Relaxed surfaces of MgTe2 (Pnnm)

Miller indices refer to the conventional cell with roughly a = 5.8 Å, b = 7.1 Å, c = 4.4 Å. A slab's termination, or an adsorbate's site, needn't be the most stable one. Unless it was free, the lattice is the bulk crystal's, which may come from another functional.

A (101) slab (8 Mg and 16 Te atoms), relaxed in r2SCAN:
24
Lattice="7.1031 0 0 0 7.3107 0 0 0 26.2493" pbc="T T F"
Te 4.389 3.592 7.049
Te 6.265 7.248 7.049
Mg 6.94 2.596 8.052
Mg 3.715 6.251 8.052
Te 2.711 1.801 8.364
Te 0.84 5.456 8.364
Te 6.239 2.663 10.793
Te 4.416 6.319 10.793
Mg 3.47 1.782 11.261
Mg 0.082 5.437 11.261
Te 0.811 0.867 12.061
Te 2.74 4.522 12.061
Te 4.363 1.654 14.188
Te 6.292 5.31 14.188
Mg 7.021 0.739 14.988
Mg 3.633 4.395 14.988
Te 0.864 3.513 15.457
Te 2.687 7.169 15.457
Te 6.263 0.72 17.885
Te 4.392 4.376 17.885
Mg 0.164 3.581 18.198
Mg 3.388 7.236 18.198
Te 2.714 2.584 19.2
Te 0.838 6.239 19.2

A (010) slab (4 Mg and 8 Te atoms), relaxed in r2SCAN:
12
Lattice="4.4408 0 0 0 5.8074 0 0 0 26.6297" pbc="T T F"
Te 0 1.346 7.13
Mg 2.22 2.832 8.201
Te 0 4.791 8.586
Te 2.22 1.703 10.792
Mg 0 5.696 11.473
Te 2.22 3.958 12.376
Te 0 1.055 14.254
Mg 2.22 2.793 15.157
Te 0 4.607 15.838
Te 2.22 1.887 18.044
Mg 0 5.736 18.429
Te 2.22 4.25 19.499

A (001) slab (16 Mg and 32 Te atoms), relaxed in r2SCAN:
48
Lattice="7.1031 0 0 0 11.6148 0 0 0 32.0831" pbc="T T F"
Te 2.659 4.725 7.135
Te 4.444 6.889 7.135
Mg 0 5.807 7.851
Te 0.739 1.812 9.099
Te 6.364 9.803 9.099
Mg 3.255 3.191 9.491
Mg 3.848 8.424 9.491
Te 6.18 3.933 9.708
Te 0.923 7.682 9.708
Mg 0 0 11.263
Te 4.354 1.13 11.416
Te 2.749 10.485 11.416
Te 2.686 4.729 11.802
Te 4.417 6.885 11.802
Mg 0 5.807 11.898
Te 0.831 1.781 13.614
Te 6.272 9.834 13.614
Mg 3.587 2.801 13.816
Mg 3.516 8.814 13.816
Te 6.282 3.965 14.036
Te 0.821 7.65 14.036
Mg 0 0 15.805
Te 4.387 1.104 16.029
Te 2.716 10.511 16.029
Te 2.716 4.703 16.054
Te 4.387 6.911 16.054
Mg 0 5.807 16.279
Te 0.821 1.842 18.047
Te 6.282 9.773 18.047
Mg 3.516 3.006 18.267
Mg 3.587 8.608 18.267
Te 6.272 4.027 18.469
Te 0.831 7.588 18.469
Mg 0 0 20.185
Te 4.417 1.078 20.281
Te 2.686 10.537 20.281
Te 2.749 4.678 20.667
Te 4.354 6.937 20.667
Mg 0 5.807 20.82
Te 0.923 1.874 22.375
Te 6.18 9.74 22.375
Mg 3.848 2.616 22.592
Mg 3.255 8.999 22.592
Te 6.364 3.995 22.984
Te 0.739 7.62 22.984
Mg 0 0 24.232
Te 4.444 1.082 24.948
Te 2.659 10.533 24.948

A (201) slab (10 Mg and 20 Te atoms), relaxed in r2SCAN:
30
Lattice="7.1031 0 0 0 10.6117 0 0 0 27.1115" pbc="T T F"
Te 6.083 0.757 7.151
Te 4.339 7.636 8.159
Mg 3.788 10.333 8.404
Te 0.794 10.094 8.829
Te 6.269 4.589 9.494
Mg 6.933 7.381 9.535
Te 2.7 6.77 10.219
Te 4.376 1.159 10.76
Mg 3.682 4.073 10.752
Te 0.831 3.362 11.351
Mg 0.118 0.543 11.545
Te 6.241 8.396 12.089
Te 2.747 0.003 12.714
Mg 3.541 7.805 12.966
Te 4.404 4.941 13.35
Te 0.852 7.017 13.761
Mg 7.092 4.153 14.145
Te 6.298 1.343 14.397
Te 2.689 3.562 15.022
Mg 3.67 0.804 15.566
Te 4.382 8.596 15.76
Te 0.824 0.187 16.351
Mg 0.131 7.885 16.36
Te 6.251 5.188 16.892
Mg 3.381 4.577 17.577
Te 2.717 7.369 17.617
Te 4.346 1.864 18.283
Mg 0.237 1.625 18.707
Te 0.788 4.322 18.953
Te 2.531 0.589 19.961
